Relaxed structures: F-43m GaSb(110) on F-43m CuI(110)

1 cell of GaSb(110) on 1 of CuI(110), with [1-10] along [1-10]; the film is strained by −2.0% and −2.0% in the plane and +1.3% along its normal. The learned potential PET-MAD placed the film on the substrate, for up to three pairs of terminations. DFT then relaxed up to 6 Å on each side of the interface, with the rest of the substrate held and the rest of the film rigid, and the same atoms of each slab alone.

The interface (9 Cu, 11 Ga, 9 I and 11 Sb atoms), relaxed in r2SCAN+rVV10:
40
Lattice="4.2321 0 0 0 5.9851 0 0 0 56" pbc="T T F"
I 2.1 1.431 7.269
Cu 4.214 0.667 8.46
Cu 2.138 2.717 9.451
I 0.013 4.346 9.583
Cu 0.006 5.941 11.584
I 2.12 1.448 11.706
Cu 2.116 2.993 13.78
I 0 4.489 13.78
Cu 0 0 15.896
I 2.116 1.496 15.896
Cu 2.116 2.993 18.013
I 0 4.489 18.013
Cu 4.229 0.013 20.113
I 2.113 1.503 20.131
I 4.226 4.499 22.218
Cu 2.11 3.008 22.251
I 2.107 1.456 24.326
Cu 4.222 5.889 24.442
Sb 4.225 4.402 26.432
Ga 2.109 2.938 26.766
Ga 4.224 5.7 28.716
Sb 2.108 1.252 28.766
Ga 2.108 2.743 30.942
Sb 4.224 4.27 30.93
Sb 2.107 1.271 33.123
Ga 4.224 5.728 33.123
Ga 2.108 2.735 35.312
Sb 4.223 4.263 35.312
Sb 2.107 1.271 37.5
Ga 4.224 5.728 37.501
Ga 2.108 2.735 39.69
Sb 4.223 4.263 39.689
Sb 2.107 1.271 41.878
Ga 4.224 5.728 41.878
Ga 2.109 2.751 44.044
Sb 4.225 4.286 44.089
Sb 2.106 1.259 46.208
Ga 4.225 5.693 46.359
Ga 2.103 3.201 47.94
Sb 4.219 4.49 48.739

The strained slab of F-43m GaSb(110) alone (11 Ga and 11 Sb atoms), relaxed in r2SCAN+rVV10:
22
Lattice="4.2321 0 0 0 5.9851 0 0 0 35.84" pbc="T T F"
Sb 4.213 4.507 6.681
Ga 2.095 3.218 7.477
Ga 4.224 5.711 9.061
Sb 2.108 1.275 9.207
Sb 4.223 4.301 11.33
Ga 2.108 2.764 11.376
Sb 2.106 1.284 13.543
Ga 4.223 5.741 13.543
Ga 2.107 2.748 15.732
Sb 4.222 4.277 15.732
Sb 2.106 1.284 17.921
Ga 4.223 5.741 17.921
Ga 2.107 2.748 20.11
Sb 4.222 4.277 20.109
Sb 2.106 1.284 22.298
Ga 4.223 5.741 22.299
Ga 2.108 2.764 24.464
Sb 4.223 4.3 24.509
Sb 2.105 1.272 26.628
Ga 4.223 5.706 26.78
Ga 2.101 3.214 28.36
Sb 4.217 4.503 29.159
